Relaxed point defects in NaBiSiO5 (C2/c)

Each is one defect in a periodic cell, named by the atoms that it adds and removes. Nearby atoms may have rearranged, and its site needn't be the most stable one. Unless it was free, the lattice is the bulk crystal's, which may come from another functional.

Si in place of one Na atom (Bi10Na9O50Si11, charge +3), loosely relaxed in r2SCAN:
80
Lattice="6.583 4.4402 -6.7243 7.1253 4.4402 6.6827 10.2813 -4.4402 -0.0312" pbc="T T T"
O 13.899 1.947 -5.949
O 15.622 0.106 -5.752
Si 12.654 2.831 -5.139
Si 5.867 3.051 -4.951
O 9.316 3.558 -5.017
Na 9.239 1.377 -4.937
O 11.628 1.724 -4.555
O 18.398 1.857 -4.305
O 13.332 3.79 -4.034
O 6.621 3.642 -3.659
Bi 11.892 -0.032 -3.374
Bi 15.222 4.378 -3.362
Bi 8.508 4.432 -3.328
O 6.917 0.704 -2.817
O 10.459 5.081 -2.837
O 13.778 0.629 -2.734
O 8.85 2.557 -2.358
O 15.622 2.569 -2.407
O 12.035 -1.775 -2.166
Na 17.942 3.023 -2.155
O 4.123 0.935 -1.706
O 11.04 0.876 -1.737
O 18.053 0.89 -1.662
Si 7.665 1.64 -1.698
O 14.457 5.323 -1.73
Si 11.108 6.061 -1.718
Si 11.038 -2.925 -1.617
Si 14.466 1.658 -1.645
Na 11.034 3.082 -1.504
Na 14.385 -1.337 -1.412
O 20.188 2.502 -1.001
O 13.369 2.638 -0.926
O 6.565 2.508 -0.843
O 18.452 5.023 -0.809
O 8.341 0.451 -0.698
O 9.807 -2.202 -0.625
O 15.192 0.669 -0.56
O 11.73 5.086 -0.57
O 1.46 0.538 -0.513
Bi 20.284 4.404 -0.211
Bi 17.156 0.016 -0.054
Bi 3.423 -0.034 -0.019
Bi 10.304 0.079 -0.014
Bi 13.7 4.551 0.002
O 5.403 -0.671 0.45
O 8.797 3.735 0.528
O 12.172 -0.611 0.598
O 15.624 3.892 0.643
O 13.906 6.629 0.674
Si 8.995 -2.687 0.775
O 3.745 1.894 0.864
O 10.669 1.881 0.93
O 17.479 1.877 0.912
Na 9.683 5.778 1.22
Na 6.17 1.385 1.31
O 9.42 -1.28 1.586
Si 16.355 2.812 1.64
O 19.925 3.57 1.606
Si 12.919 -1.658 1.653
Na 12.943 1.454 1.678
Si 9.482 2.787 1.66
O 6.126 3.553 1.676
O 12.908 3.681 1.67
O 8.375 1.698 2.241
O 11.785 6.498 2.26
O 15.222 1.897 2.435
O 13.605 -0.627 2.738
O 10.142 3.826 2.728
O 17.084 3.781 2.764
Bi 15.563 -0.027 3.276
Bi 12.062 4.587 3.29
O 10.591 0.664 3.716
O 17.459 0.632 3.925
O 12.402 2.614 4.154
O 5.636 2.65 4.402
Na 14.72 3.06 4.487
Si 11.246 1.689 4.839
O 14.827 0.845 5.067
Na 7.862 3.041 5.136
O 10.155 2.585 5.656

Si in place of one Na atom (Bi10Na9O50Si11, charge +2, atomic moments summing to 0.9 μB), loosely relaxed in r2SCAN:
80
Lattice="6.583 4.4402 -6.7243 7.1253 4.4402 6.6827 10.2813 -4.4402 -0.0312" pbc="T T T"
O 13.931 2.017 -5.922
O 15.692 0.155 -5.696
Si 12.669 2.839 -5.134
O 9.305 3.54 -5.028
Na 9.245 1.368 -4.897
Si 5.89 3.066 -4.95
O 11.651 1.732 -4.539
O 18.421 1.842 -4.298
O 13.323 3.83 -4.028
O 6.642 3.607 -3.639
Bi 11.878 -0.048 -3.361
Bi 15.226 4.386 -3.372
Bi 8.522 4.416 -3.329
O 10.491 4.999 -2.855
O 6.924 0.697 -2.799
O 13.765 0.637 -2.711
O 15.622 2.578 -2.403
O 8.851 2.544 -2.343
Na 17.959 3.025 -2.167
O 12.005 -1.753 -2.094
O 4.122 0.945 -1.707
O 11.033 0.877 -1.741
O 18.003 0.878 -1.69
Si 7.662 1.638 -1.678
O 14.489 5.334 -1.734
Si 11.103 6.033 -1.75
Si 11.024 -2.928 -1.592
Si 14.465 1.664 -1.642
Na 11.034 3.065 -1.468
Na 14.339 -1.327 -1.373
O 20.155 2.416 -1.067
O 13.378 2.651 -0.918
O 6.562 2.506 -0.827
O 18.406 5.014 -0.85
O 8.336 0.458 -0.666
O 9.793 -2.196 -0.618
O 15.189 0.674 -0.556
O 11.749 5.078 -0.588
O 1.454 0.529 -0.497
Bi 20.256 4.344 -0.212
Bi 17.147 0.026 -0.052
Bi 3.42 -0.043 -0.023
Bi 10.314 0.058 -0.024
Bi 13.713 4.565 -0.007
O 5.401 -0.662 0.456
O 8.798 3.742 0.513
O 12.185 -0.608 0.609
O 15.635 3.918 0.627
O 13.918 6.642 0.666
Si 8.988 -2.661 0.802
O 3.75 1.885 0.857
O 10.664 1.884 0.898
O 17.475 1.897 0.894
Na 9.688 5.764 1.219
Na 6.16 1.391 1.357
O 9.476 -1.261 1.609
Si 9.487 2.793 1.642
Si 16.345 2.826 1.632
Si 12.93 -1.668 1.656
Na 12.942 1.461 1.69
O 19.835 3.479 1.702
O 6.121 3.567 1.677
O 12.917 3.698 1.665
O 8.378 1.719 2.235
O 11.806 6.506 2.249
O 15.21 1.893 2.379
O 13.615 -0.639 2.727
O 10.156 3.842 2.697
O 17.038 3.779 2.787
Bi 15.565 -0.01 3.283
Bi 12.07 4.596 3.29
O 10.59 0.686 3.66
O 17.486 0.624 3.929
O 12.394 2.622 4.138
O 5.628 2.615 4.354
Na 14.726 3.049 4.494
Si 11.238 1.685 4.821
O 14.814 0.86 4.992
Na 7.86 3.052 5.104
O 10.144 2.609 5.61

Si in place of one Bi atom (Bi9Na10O50Si11, charge -1), loosely relaxed in r2SCAN:
80
Lattice="6.583 4.4402 -6.7243 7.1253 4.4402 6.6827 10.2813 -4.4402 -0.0312" pbc="T T T"
O 13.78 1.872 -5.759
Si 12.636 2.805 -5.048
Si 5.921 2.898 -4.98
Na 9.087 1.452 -4.888
O 9.218 3.699 -4.782
Na 16.105 1.397 -4.73
O 18.46 1.613 -4.256
O 11.526 1.869 -4.27
O 6.796 3.837 -3.994
O 13.308 3.869 -4
Bi 11.872 -0.052 -3.393
Si 8.42 4.446 -3.377
O 6.982 0.715 -2.861
O 13.812 0.583 -2.789
O 10.049 5.06 -2.767
O 15.601 2.58 -2.526
O 8.662 2.837 -2.534
O 12.179 -1.892 -2.395
Na 11.024 3.06 -2.093
O 17.909 0.753 -2.005
Na 18.035 2.997 -1.884
Si 7.674 1.769 -1.799
Si 10.922 5.997 -1.78
Si 11.031 -2.829 -1.678
O 11.1 0.858 -1.711
Si 14.486 1.651 -1.746
O 14.461 5.327 -1.707
O 4.16 0.844 -1.582
Na 14.273 -1.38 -1.268
O 9.897 -1.84 -1.01
O 6.488 2.554 -0.96
O 13.341 2.59 -1.044
O 20.215 2.542 -0.921
O 8.396 0.743 -0.726
O 11.675 4.968 -0.729
O 18.662 5.072 -0.651
O 15.208 0.699 -0.634
O 1.432 0.644 -0.515
Bi 17.192 0.045 -0.219
Bi 20.619 4.46 -0.06
Bi 10.272 0.014 -0.029
Bi 13.625 4.432 -0.044
Bi 3.345 -0.035 0.154
O 8.821 3.808 0.487
O 15.582 3.823 0.549
O 5.332 -0.679 0.566
O 22.567 3.929 0.63
O 12.146 -0.723 0.671
O 17.477 1.905 0.781
O 14.034 6.353 0.814
O 3.768 1.901 0.928
O 10.641 1.857 0.959
Na 6.259 1.402 1.212
Na 9.707 5.822 1.301
O 9.435 -0.84 1.641
Si 9.503 2.845 1.623
Si 16.337 2.793 1.57
O 6.095 3.613 1.552
O 19.785 3.558 1.601
Si 12.866 -1.755 1.739
O 12.882 3.611 1.685
Na 12.78 1.372 1.923
O 15.234 1.843 2.35
O 8.358 1.913 2.35
O 11.879 6.406 2.412
O 17.044 3.789 2.675
O 10.191 3.902 2.668
O 13.558 -0.707 2.807
Bi 15.565 -0.075 3.241
Bi 8.669 0.061 3.328
Bi 12.1 4.531 3.381
O 10.623 0.66 3.945
O 17.472 0.558 3.954
O 5.509 2.487 4.238
O 12.428 2.606 4.266
Na 14.859 3.083 4.765
O 14.78 0.841 4.936
Si 11.324 1.66 5.05
Na 7.721 3.063 5.306
O 10.182 2.551 5.831

Bi in place of one O atom (Bi11Na10O49Si10, charge +1), loosely relaxed in r2SCAN:
80
Lattice="6.583 4.4402 -6.7243 7.1253 4.4402 6.6827 10.2813 -4.4402 -0.0312" pbc="T T T"
O 13.709 1.902 -5.975
Na 16.352 1.321 -5.413
Si 12.67 2.851 -5.126
O 9.105 3.713 -5.073
Na 9.139 1.506 -4.966
O 11.471 1.925 -4.466
O 18.389 1.91 -4.222
O 13.385 3.744 -3.959
O 6.263 3.703 -3.941
Bi 11.785 0.107 -3.495
Bi 8.588 4.423 -3.196
O 13.79 0.783 -2.979
O 7.014 0.475 -2.931
O 10.636 5.056 -2.861
O 8.993 2.251 -2.609
O 15.78 2.644 -2.506
O 12.264 -1.756 -2.436
Bi 4.87 3.059 -2.344
Na 18.142 3.111 -2.178
Si 7.779 1.489 -1.883
Si 14.563 1.762 -1.897
Si 11.13 -2.759 -1.759
Si 11.224 6.102 -1.77
O 4.314 0.845 -1.74
O 14.591 5.326 -1.738
O 11.36 0.797 -1.579
Na 7.604 -1.467 -1.522
Na 11.072 3.053 -1.456
O 6.69 2.565 -1.279
O 20.253 2.527 -1.135
O 13.446 2.631 -1.092
O 15.234 0.608 -0.956
O 10.01 -1.881 -0.948
Na 13.229 -0.256 -0.751
O 8.292 0.539 -0.652
O 1.531 0.638 -0.675
O 18.578 4.926 -0.708
O 11.878 5.181 -0.581
Bi 13.772 4.443 -0.066
Bi 20.544 4.394 -0.136
Bi 10.207 0.018 -0.023
Bi 3.441 0.062 0.025
Bi 17.379 0.281 -0.047
O 22.496 3.727 0.391
O 5.402 -0.462 0.615
O 15.664 3.898 0.617
O 9.002 3.939 0.657
O 3.647 2.06 0.777
O 12.052 -0.473 0.912
O 10.608 1.87 0.879
O 14.084 6.29 0.899
O 17.542 2.074 1.113
O 12.835 3.47 1.515
O 6.079 3.7 1.507
Si 12.874 7.172 1.509
O 9.368 -0.918 1.583
Si 9.533 2.817 1.671
Si 16.322 2.912 1.744
O 19.913 3.585 1.659
Si 12.877 -1.605 1.759
Na 5.965 1.465 1.929
Na 9.349 5.811 2.062
Na 12.689 1.334 2.174
O 8.337 1.895 2.331
O 11.79 6.203 2.348
O 15.179 1.941 2.415
O 13.687 -0.672 2.828
O 10.222 3.656 2.912
O 16.939 3.937 2.887
Bi 15.655 0.037 3.233
Bi 8.721 0.039 3.267
Bi 12.196 4.265 3.28
O 10.673 0.721 3.809
O 17.61 0.727 3.772
O 5.763 2.618 4.221
O 12.548 2.48 4.325
Na 8.071 3.095 4.843
O 14.876 0.82 4.969
Si 11.332 1.607 5.026
O 10.283 2.59 5.793

Bi in place of one O atom (Bi11Na10O49Si10, charge +3), loosely relaxed in r2SCAN:
80
Lattice="6.583 4.4402 -6.7243 7.1253 4.4402 6.6827 10.2813 -4.4402 -0.0312" pbc="T T T"
O 13.746 1.811 -5.831
Na 16.159 1.378 -5.333
O 9.232 3.591 -5.1
Si 12.575 2.647 -5.043
Na 9.069 1.389 -4.82
O 11.382 1.695 -4.478
O 18.321 1.934 -4.39
O 6.448 3.811 -4.069
O 13.335 3.234 -3.658
Bi 8.399 4.461 -3.463
Bi 11.774 -0.086 -3.447
O 7.092 0.552 -2.89
O 13.751 0.662 -2.789
O 10.327 4.971 -2.762
O 12.248 -1.882 -2.47
Na 14.881 -1.329 -2.46
Si 14.011 2.226 -2.502
O 8.761 2.597 -2.48
O 15.579 2.689 -2.547
O 17.724 0.887 -1.935
O 14.393 5.319 -1.87
O 11.058 0.891 -1.785
Si 7.666 1.605 -1.777
Si 11.156 -2.807 -1.665
O 4.316 0.933 -1.69
Si 11.062 6.015 -1.75
Na 17.761 3.044 -1.439
Na 10.818 3.087 -1.422
Na 7.528 -1.394 -1.269
O 20.199 2.558 -1.121
O 9.949 -1.919 -0.97
O 6.522 2.496 -1.042
O 13.408 2.549 -1.003
O 8.368 0.678 -0.616
O 11.784 5.067 -0.62
O 1.578 0.717 -0.487
O 18.592 5.058 -0.504
Bi 10.273 -0.009 -0.123
Bi 7.367 4.311 -0.086
Bi 20.536 4.352 -0.069
Bi 13.714 4.453 -0.07
Bi 3.532 0.034 -0.008
O 12.253 -0.741 0.294
O 22.525 3.742 0.347
Bi 14.42 0.486 0.417
O 15.7 3.948 0.419
O 9.33 3.848 0.503
O 17.457 1.969 0.67
O 5.464 -0.545 0.792
O 14.088 6.324 0.81
O 10.807 1.713 0.996
O 3.815 1.886 0.973
O 16.2 -0.562 1.443
Si 12.836 -1.691 1.521
Si 16.355 2.855 1.458
Si 12.922 7.228 1.526
O 9.435 -0.825 1.596
Na 6.081 1.551 1.631
O 12.917 3.509 1.608
Si 9.746 2.769 1.658
O 19.884 3.472 1.664
O 15.116 1.857 1.982
Na 9.455 5.751 2.108
O 8.432 1.941 2.234
O 13.599 -0.422 2.288
O 11.84 6.267 2.313
Na 12.483 1.463 2.566
O 16.964 3.68 2.723
O 10.346 3.649 2.883
Bi 8.927 0.176 3.311
Bi 12.256 4.444 3.335
Bi 15.695 -0.037 3.455
O 17.663 0.569 3.936
O 10.81 0.703 3.963
O 5.618 2.42 4.156
O 12.531 2.655 4.488
O 14.582 0.876 4.935
Si 11.391 1.685 5.167
Na 7.892 3.064 5.373
O 10.215 2.594 5.824

Bi in place of one O atom (Bi11Na10O49Si10, charge +5), loosely relaxed in r2SCAN:
80
Lattice="6.583 4.4402 -6.7243 7.1253 4.4402 6.6827 10.2813 -4.4402 -0.0312" pbc="T T T"
O 13.774 1.822 -5.87
Na 16.189 1.379 -5.348
Si 12.593 2.64 -5.067
O 9.203 3.6 -5.098
O 11.412 1.691 -4.468
O 18.345 1.957 -4.277
O 6.46 3.803 -4.044
O 13.369 3.21 -3.676
Bi 11.78 -0.094 -3.456
Bi 8.4 4.44 -3.431
O 7.051 0.655 -2.832
O 10.32 5.006 -2.783
O 13.754 0.635 -2.699
O 12.229 -1.897 -2.479
Na 14.854 -1.351 -2.505
Si 14.02 2.214 -2.503
O 15.585 2.673 -2.521
O 8.768 2.679 -2.327
O 14.357 5.295 -1.866
O 17.657 0.849 -1.84
O 11.07 0.87 -1.767
Si 11.065 6.061 -1.79
Si 11.113 -2.81 -1.693
O 4.338 0.939 -1.672
Si 7.664 1.65 -1.708
Na 17.79 3.045 -1.486
Na 10.872 3.097 -1.443
Na 7.514 -1.387 -1.283
O 20.207 2.604 -1.164
O 9.943 -1.904 -0.965
O 13.391 2.529 -0.99
O 6.526 2.589 -0.932
O 11.806 5.125 -0.667
O 8.318 0.696 -0.552
O 1.543 0.683 -0.547
O 18.634 5.057 -0.506
Bi 10.225 0.012 -0.118
Bi 20.585 4.363 -0.085
Bi 13.712 4.455 -0.054
Bi 3.511 0.033 -0.012
Bi 7.309 4.334 -0.032
Bi 14.204 0.527 0.272
O 22.567 3.733 0.334
O 12.266 -0.663 0.434
O 15.698 3.784 0.358
O 9.179 3.905 0.6
O 17.523 1.852 0.743
O 5.45 -0.559 0.782
O 14.133 6.311 0.811
O 10.753 1.786 0.94
O 3.794 1.876 0.991
O 16.133 -0.643 1.337
Si 16.369 2.79 1.466
Na 16.353 5.818 1.512
Si 12.958 7.217 1.523
Si 12.878 -1.694 1.619
O 9.5 -0.824 1.626
O 12.981 3.487 1.633
Na 6.055 1.491 1.693
Si 9.692 2.773 1.696
O 19.947 3.501 1.673
O 15.162 1.753 2.007
Na 9.507 5.779 2.086
O 13.694 -0.41 2.339
O 8.407 1.923 2.28
O 11.866 6.245 2.286
Na 12.403 1.433 2.546
O 16.985 3.668 2.673
O 10.347 3.659 2.88
Bi 15.654 0.016 3.343
Bi 8.928 0.158 3.336
Bi 12.261 4.441 3.343
O 17.581 0.6 3.858
O 10.806 0.693 3.982
O 5.592 2.501 4.051
O 12.539 2.645 4.466
O 14.642 0.874 4.868
Si 11.409 1.681 5.169
Na 7.864 3.052 5.341
O 10.228 2.564 5.859

Bi in place of one O atom (Bi11Na10O49Si10, charge -1), loosely relaxed in r2SCAN:
80
Lattice="6.583 4.4402 -6.7243 7.1253 4.4402 6.6827 10.2813 -4.4402 -0.0312" pbc="T T T"
O 13.754 1.877 -5.691
O 9.256 3.374 -5.273
Si 12.482 2.768 -5.092
Na 15.671 1.206 -4.554
Na 8.9 1.321 -4.57
O 11.361 1.757 -4.468
O 13.063 3.82 -4.008
O 6.267 3.604 -3.8
Bi 8.392 4.377 -3.56
Bi 11.799 0.024 -3.355
Bi 18.359 3.048 -3.055
O 13.79 0.729 -2.941
O 6.949 0.692 -2.843
O 10.351 5.222 -2.839
O 12.25 -1.939 -2.608
O 8.738 2.573 -2.417
O 15.628 2.576 -2.375
Na 14.719 -1.357 -2.228
Na 7.79 -1.325 -1.817
O 14.653 5.206 -1.791
Si 11.125 6.089 -1.756
O 11.087 0.834 -1.666
O 4.304 0.901 -1.69
O 17.938 1.06 -1.655
Si 7.668 1.587 -1.651
Si 14.475 1.623 -1.738
Na 10.798 3.034 -1.307
O 9.998 -1.984 -1.139
O 20.33 2.661 -1.054
O 6.545 2.515 -0.852
O 13.388 2.521 -0.9
O 1.533 0.49 -0.806
O 15.188 0.491 -0.802
O 18.673 5.042 -0.81
O 11.792 5.073 -0.675
O 8.332 0.563 -0.596
Na 17.234 3.33 -0.577
Bi 3.428 -0.12 -0.13
Bi 17.128 0.037 -0.135
Bi 13.724 4.476 -0.126
Bi 20.567 4.466 0.004
Bi 10.441 -0.199 0.092
O 12.91 -0.451 0.214
O 5.367 -0.788 0.37
O 22.473 3.855 0.575
O 8.76 3.989 0.629
O 15.585 3.832 0.746
O 10.544 2.021 0.882
O 13.976 6.306 0.899
O 3.864 1.657 0.98
Si 13.986 -1.197 1.104
O 17.264 1.809 1.083
Na 6.217 1.324 1.231
O 15.684 -0.774 1.398
Na 12.787 1.501 1.505
O 19.526 3.586 1.535
O 12.933 3.644 1.577
Si 12.818 7.193 1.642
Si 9.445 2.885 1.666
Si 16.196 2.786 1.845
O 10.897 -1.908 1.913
Na 9.299 5.845 1.937
O 11.623 6.245 2.255
O 8.218 2.081 2.375
O 15.045 1.854 2.53
O 13.648 -0.673 2.676
O 10.135 3.843 2.826
O 16.929 3.743 2.923
Bi 8.543 -0.047 3.042
Bi 12.122 4.453 3.268
Bi 15.599 0.025 3.431
O 17.593 0.574 3.664
O 10.861 0.652 3.661
O 12.62 2.593 4.135
O 5.739 2.599 4.296
Na 8.157 2.969 4.594
Si 18.253 1.57 4.845
Si 11.477 1.654 4.817
O 14.756 0.913 5.052
O 10.282 2.54 5.437

Bi in place of one O atom (Bi11Na10O49Si10, charge +2, atomic moments summing to 0.9 μB), loosely relaxed in r2SCAN:
80
Lattice="6.583 4.4402 -6.7243 7.1253 4.4402 6.6827 10.2813 -4.4402 -0.0312" pbc="T T T"
O 13.778 1.876 -5.945
Na 16.217 1.359 -5.331
Si 12.678 2.811 -5.154
O 9.042 3.672 -5.06
Na 9.102 1.47 -4.873
O 11.5 1.909 -4.446
O 18.441 2.007 -4.312
O 13.392 3.774 -4.043
O 6.227 3.714 -3.801
Bi 11.828 0.071 -3.505
Bi 8.467 4.497 -3.28
O 13.823 0.724 -3.024
O 6.999 0.462 -2.831
O 10.508 5.037 -2.836
O 15.749 2.589 -2.581
O 12.283 -1.804 -2.501
O 8.809 2.426 -2.532
Bi 14.851 -1.416 -2.169
Si 14.544 1.714 -1.935
Na 18 3.061 -1.922
Si 11.149 -2.777 -1.78
Si 7.689 1.518 -1.778
O 14.517 5.324 -1.784
Si 11.179 6.091 -1.79
O 4.245 0.775 -1.747
O 11.213 0.892 -1.732
Na 11.055 3.094 -1.629
Na 7.576 -1.45 -1.439
O 20.239 2.557 -1.167
O 6.534 2.473 -1.091
O 13.459 2.612 -1.11
O 9.993 -1.886 -1.033
O 15.229 0.605 -0.932
O 1.538 0.648 -0.667
O 8.363 0.589 -0.616
O 18.601 4.965 -0.601
O 11.84 5.151 -0.612
Bi 10.325 -0.017 -0.116
Bi 20.586 4.384 -0.133
Bi 13.75 4.468 -0.081
Bi 7.103 4.585 -0.115
Bi 3.419 -0.006 0.034
O 5.394 -0.584 0.517
O 12.283 -0.586 0.493
O 22.521 3.72 0.459
O 9.025 3.855 0.542
O 15.673 3.874 0.504
Na 13.786 1.171 0.669
O 3.813 1.91 0.834
O 17.592 2.057 0.845
O 10.69 1.8 0.901
O 14.033 6.237 1.027
Na 6.126 1.452 1.532
O 12.923 3.39 1.541
O 6.144 3.692 1.488
Si 12.981 -1.603 1.581
O 9.59 -0.861 1.605
Si 9.572 2.77 1.604
Si 16.402 2.885 1.586
O 19.92 3.549 1.632
Si 12.863 7.191 1.634
Na 9.359 5.776 1.971
O 8.375 1.878 2.298
O 15.292 1.879 2.257
O 11.75 6.222 2.443
Na 12.219 1.174 2.495
O 13.731 -0.512 2.553
O 17.018 3.88 2.736
O 10.25 3.645 2.823
Bi 8.712 0.019 3.245
Bi 15.688 0.024 3.217
Bi 12.211 4.26 3.271
O 17.638 0.697 3.742
O 10.632 0.654 3.957
O 5.714 2.584 4.17
O 12.475 2.483 4.373
Na 8.094 3.084 4.742
O 14.837 0.82 4.916
Si 11.299 1.594 5.129
O 10.193 2.544 5.847

Bi in place of one O atom (Bi11Na10O49Si10, charge +4, atomic moments summing to 0.9 μB), loosely relaxed in r2SCAN:
80
Lattice="6.583 4.4402 -6.7243 7.1253 4.4402 6.6827 10.2813 -4.4402 -0.0312" pbc="T T T"
O 13.755 1.81 -5.859
Na 16.171 1.379 -5.335
Si 12.574 2.634 -5.06
O 9.208 3.595 -5.098
Na 9.076 1.383 -4.83
O 11.387 1.681 -4.482
O 18.328 1.953 -4.346
O 6.447 3.811 -4.066
O 13.341 3.214 -3.673
Bi 11.781 -0.094 -3.453
Bi 8.392 4.461 -3.449
O 7.075 0.6 -2.86
O 13.757 0.648 -2.758
O 10.325 4.995 -2.781
O 12.233 -1.9 -2.482
Na 14.895 -1.333 -2.477
Si 14.015 2.221 -2.508
O 15.581 2.688 -2.544
O 8.761 2.626 -2.431
O 17.692 0.879 -1.908
O 14.373 5.305 -1.876
O 11.074 0.884 -1.776
Si 11.061 6.041 -1.777
Si 11.125 -2.811 -1.684
O 4.324 0.937 -1.678
Si 7.666 1.629 -1.739
Na 10.836 3.101 -1.438
Na 17.758 3.051 -1.45
Na 7.531 -1.39 -1.271
O 20.199 2.585 -1.152
O 9.948 -1.909 -0.964
O 6.521 2.531 -0.982
O 13.41 2.54 -0.999
O 11.8 5.104 -0.654
O 8.357 0.691 -0.587
O 1.554 0.692 -0.529
O 18.619 5.058 -0.515
Bi 10.262 0.004 -0.12
Bi 7.365 4.334 -0.05
Bi 20.557 4.355 -0.084
Bi 13.715 4.455 -0.065
Bi 3.514 0.024 -0.013
Bi 14.327 0.499 0.348
O 22.539 3.74 0.334
O 12.282 -0.696 0.36
O 15.691 3.883 0.426
O 9.307 3.867 0.532
O 17.487 1.939 0.712
O 5.45 -0.563 0.78
O 14.103 6.32 0.808
O 10.803 1.735 0.984
O 3.804 1.872 0.982
O 16.135 -0.624 1.42
Si 16.362 2.83 1.485
Si 12.932 7.225 1.521
Si 12.862 -1.694 1.567
O 9.458 -0.824 1.601
Na 6.071 1.512 1.632
O 12.95 3.502 1.621
Si 9.74 2.771 1.673
O 19.906 3.484 1.659
O 15.145 1.791 2.017
Na 9.507 5.763 2.088
O 8.43 1.94 2.249
O 13.652 -0.417 2.322
O 11.851 6.258 2.301
Na 12.463 1.448 2.564
O 16.966 3.667 2.735
O 10.353 3.651 2.889
Bi 8.93 0.173 3.315
Bi 12.26 4.444 3.343
Bi 15.667 -0.013 3.383
O 17.595 0.584 3.895
O 10.811 0.699 3.968
O 5.6 2.477 4.101
O 12.54 2.651 4.481
O 14.616 0.871 4.874
Si 11.398 1.686 5.165
Na 7.872 3.053 5.356
O 10.214 2.58 5.828

Bi in place of one Na atom (Bi11Na9O50Si10, charge +2), loosely relaxed in r2SCAN:
80
Lattice="6.583 4.4402 -6.7243 7.1253 4.4402 6.6827 10.2813 -4.4402 -0.0312" pbc="T T T"
O 13.818 1.835 -5.741
Bi 16.1 1.506 -5.085
Si 12.65 2.816 -5.069
O 9.283 3.556 -5.017
O 18.363 1.833 -4.409
O 11.55 1.869 -4.309
O 6.54 3.841 -4.032
O 13.339 3.879 -4.036
Bi 11.862 -0.042 -3.418
Bi 8.516 4.399 -3.326
O 13.821 0.525 -2.841
O 6.921 0.668 -2.814
O 15.595 2.46 -2.763
O 10.423 5.107 -2.836
O 8.8 2.554 -2.397
O 12.136 -1.815 -2.301
Na 11.242 3.082 -1.965
O 11.105 0.901 -1.753
O 17.871 0.873 -1.786
Si 14.512 1.597 -1.814
O 4.178 0.884 -1.686
Si 7.638 1.625 -1.699
O 14.519 5.313 -1.651
Si 11.096 6.068 -1.691
Si 11.053 -2.826 -1.621
Na 17.82 3.065 -1.538
Na 14.338 -1.37 -1.408
O 13.428 2.628 -1.164
O 20.205 2.514 -0.971
O 6.515 2.543 -0.922
O 9.961 -1.951 -0.698
O 8.348 0.575 -0.652
O 15.233 0.692 -0.669
O 11.762 5.031 -0.616
O 18.587 5.103 -0.597
O 1.455 0.595 -0.501
Bi 10.326 0.106 -0.062
Bi 20.509 4.41 -0.111
Bi 3.434 -0.008 0
Bi 6.856 4.437 -0.028
Bi 13.691 4.385 -0.007
O 5.382 -0.689 0.508
O 15.652 3.743 0.502
O 8.796 3.801 0.509
O 22.502 3.848 0.548
O 12.229 -0.558 0.617
O 3.763 1.899 0.883
O 10.639 1.901 0.949
O 17.49 1.854 0.888
O 14.061 6.293 0.872
Na 6.186 1.378 1.355
Na 9.618 5.791 1.397
Na 16.41 5.792 1.459
Si 12.94 -1.618 1.639
Si 9.483 2.843 1.641
Si 16.342 2.769 1.63
O 19.761 3.534 1.58
O 6.039 3.565 1.646
Si 12.939 7.207 1.62
O 9.505 -0.733 1.654
O 12.932 3.527 1.675
Na 12.738 1.352 2.06
O 11.788 6.307 2.335
O 8.341 1.914 2.374
O 15.218 1.856 2.41
O 17.029 3.793 2.72
O 10.166 3.862 2.718
O 13.617 -0.702 2.807
Bi 15.571 -0.028 3.317
Bi 12.099 4.466 3.317
Bi 8.658 0.097 3.356
O 10.632 0.603 3.943
O 17.469 0.66 3.955
O 12.434 2.559 4.225
O 5.648 2.606 4.375
Na 14.848 3.075 4.709
O 14.768 0.882 5.002
Si 11.314 1.651 5.009
Na 7.89 3.068 5.076
O 10.181 2.575 5.746
